Relaxed structures: Pm-3m ZrRu(100) on Fd-3m Bi2Ru2O7(100)

5 cells of ZrRu(100) on 1 of Bi2Ru2O7(100), with [02-1] along [011]; the film is strained by −0.2% and −0.2% in the plane and +0.2% along its normal. The learned potential PET-MAD placed the film on the substrate, for up to three pairs of terminations. DFT then relaxed up to 6 Å on each side of the interface, with the rest of the substrate held and the rest of the film rigid, and the same atoms of each slab alone.

The interface (10 Bi, 35 O, 30 Ru and 20 Zr atoms), relaxed in r2SCAN+rVV10:
95
Lattice="7.2593 0 0 0 7.2593 0 0 0 38.4" pbc="T T F"
Bi 3.627 1.239 6.641
Ru 7.256 5.698 6.862
O 3.633 3.268 7.13
O 0.001 3.842 7.228
O 1.637 1.465 7.67
O 5.625 1.46 7.67
O 1.572 5.961 7.697
O 5.676 5.96 7.687
O 3.63 0.117 8.452
Bi 1.819 3.443 8.589
Bi 5.441 3.436 8.584
Ru 1.823 0.017 9.104
Ru 5.439 0.013 9.101
O 0 7.242 9.846
O 0.003 3.594 10.029
O 2.109 1.552 10.287
O 5.155 1.553 10.287
O 2.139 5.89 10.395
O 5.121 5.892 10.393
O 3.63 3.64 10.949
Bi 0 1.887 11.513
Bi 0.002 5.422 11.465
Ru 3.632 1.873 11.561
Ru 3.632 5.422 11.551
O 3.63 0 12.357
O 0 0 12.831
O 2.15 2.15 12.831
O 5.109 2.15 12.831
O 2.15 5.109 12.831
O 5.109 5.109 12.831
O 0 3.63 13.305
Bi 1.923 0.021 13.919
Ru 1.789 3.642 14.092
Ru 5.481 3.61 14.103
Bi 5.493 7.123 14.218
O 3.628 3.514 14.85
O 1.505 5.139 15.329
O 6.004 5.119 15.255
O 1.543 2.14 15.44
O 5.702 2.172 15.562
O 3.675 0.149 15.679
O 7.13 0.027 15.828
Bi 3.589 2.136 16.521
Ru 0.144 1.769 16.749
Ru 0.083 5.538 16.694
Bi 2.919 5.785 16.998
O 0.403 3.596 17.608
Ru 1.295 0.378 18.19
Bi 5.5 4.181 18.193
O 0.417 5.812 18.817
O 1.892 2.176 19.064
O 2.877 4.591 19.125
O 5.143 6.157 19.125
O 6.041 1.557 19.169
O 2.948 7.217 19.366
Zr 1.099 3.908 19.631
Zr 6.64 7.085 20.12
Zr 3.746 5.706 20.596
Zr 2.342 1.208 20.795
Zr 5.394 2.579 20.796
Ru 6.021 4.827 22.288
Ru 4.577 0.502 22.397
Ru 0.164 1.944 22.358
Ru 3.154 3.359 22.379
Ru 1.65 6.3 22.378
Zr 0.957 4.107 23.775
Zr 6.756 6.983 23.818
Zr 3.855 5.552 23.896
Zr 2.385 1.198 23.978
Zr 5.312 2.665 23.965
Ru 6.032 4.831 25.543
Ru 4.571 0.468 25.564
Ru 0.219 1.923 25.556
Ru 3.118 3.389 25.559
Ru 1.663 6.276 25.553
Zr 2.39 1.201 27.187
Zr 5.294 2.653 27.187
Zr 0.938 4.105 27.187
Zr 3.842 5.556 27.187
Zr 6.746 7.008 27.187
Ru 4.567 0.472 28.746
Ru 0.212 1.924 28.746
Ru 3.115 3.376 28.746
Ru 6.019 4.827 28.746
Ru 1.663 6.279 28.746
Zr 2.389 1.194 30.481
Zr 5.293 2.646 30.481
Zr 0.937 4.098 30.481
Zr 3.841 5.549 30.481
Zr 6.744 7.001 30.481
Ru 4.566 0.467 31.738
Ru 0.21 1.919 31.738
Ru 3.114 3.371 31.738
Ru 6.018 4.823 31.738
Ru 1.662 6.274 31.738

The strained slab of Pm-3m ZrRu(100) alone (20 Ru and 20 Zr atoms), relaxed in r2SCAN+rVV10:
40
Lattice="7.2593 0 0 0 7.2593 0 0 0 25.6" pbc="T T F"
Zr 2.136 1.163 7.301
Zr 5.04 2.615 7.301
Zr 0.684 4.067 7.301
Zr 3.588 5.519 7.301
Zr 6.492 6.971 7.301
Ru 4.314 0.438 8.806
Ru 7.218 1.889 8.806
Ru 2.862 3.341 8.806
Ru 5.766 4.793 8.806
Ru 1.41 6.245 8.806
Zr 2.137 1.164 10.535
Zr 5.04 2.616 10.535
Zr 0.685 4.068 10.535
Zr 3.589 5.519 10.535
Zr 6.492 6.971 10.535
Ru 4.315 0.438 12.097
Ru 7.218 1.89 12.097
Ru 2.863 3.342 12.097
Ru 5.766 4.794 12.097
Ru 1.411 6.245 12.097
Zr 2.137 1.165 13.789
Zr 5.041 2.616 13.789
Zr 0.685 4.068 13.789
Zr 3.589 5.52 13.789
Zr 6.493 6.972 13.789
Ru 4.314 0.435 15.348
Ru 7.218 1.887 15.348
Ru 2.862 3.339 15.348
Ru 5.766 4.791 15.348
Ru 1.41 6.243 15.348
Zr 2.136 1.157 17.083
Zr 5.039 2.609 17.083
Zr 0.684 4.061 17.083
Zr 3.587 5.513 17.083
Zr 6.491 6.965 17.083
Ru 4.313 0.431 18.341
Ru 7.216 1.883 18.341
Ru 2.861 3.334 18.341
Ru 5.765 4.786 18.341
Ru 1.409 6.238 18.341
